Relaxed surfaces of Mg2V2O7 (C2/m)

Miller indices refer to the conventional cell with roughly a = 6.6 Å, b = 8.4 Å, c = 5.0 Å, beta = 103.8°. A slab's termination, or an adsorbate's site, needn't be the most stable one. Unless it was free, the lattice is the bulk crystal's, which may come from another functional.

A (110) slab (4 Mg, 14 O and 4 V atoms), relaxed in RPBE:
22
Lattice="5.0206 0 0 0.8915 5.465 0 0 0 24.1017" pbc="T T F"
O 2.331 1.835 7.208
O 4.979 4.916 7.441
Mg 0.853 3.105 8.011
V 3.346 0.83 8.14
O 4.526 1.841 8.941
O 2.228 0.189 9.385
O 1.51 3.406 9.896
V 2.479 4.614 10.642
Mg 5.019 2.173 11.088
O 3.85 3.931 11.441
O 0.642 0.186 11.622
O 3.487 1.326 12.479
O 1.17 3.046 12.661
Mg 5.022 4.805 13.014
V 2.541 2.363 13.46
O 3.511 3.572 14.206
O 1.901 1.324 14.717
O 5.515 5.136 15.161
V 0.783 0.683 15.962
Mg 4.168 3.872 16.091
O 5.062 2.062 16.66
O 2.689 5.143 16.894

A (110) slab with H added as an adsorbate (1 H, 4 Mg, 14 O and 4 V atoms, net moment 1 μB), relaxed in RPBE with the first 14 atoms held:
23
Lattice="5.0206 0 0 0.8915 5.465 0 0 0 24.1017" pbc="T T F"
O 2.331 1.835 5.958
O 4.979 4.916 6.191
Mg 0.853 3.105 6.761
V 3.346 0.83 6.89
O 4.526 1.841 7.691
O 2.228 0.189 8.135
O 1.51 3.406 8.646
V 2.479 4.614 9.392
Mg 5.019 2.173 9.838
O 3.85 3.931 10.191
O 0.642 0.186 10.372
O 3.487 1.326 11.229
O 1.17 3.046 11.411
Mg 5.022 4.805 11.764
V 2.569 2.396 12.211
O 3.542 3.676 12.891
O 2.014 1.463 13.591
O 5.568 5.248 13.901
V 0.711 0.882 14.732
Mg 4.207 3.979 14.709
O 5.042 2.287 15.431
O 2.867 5.147 15.742
H 2.497 4.816 16.573
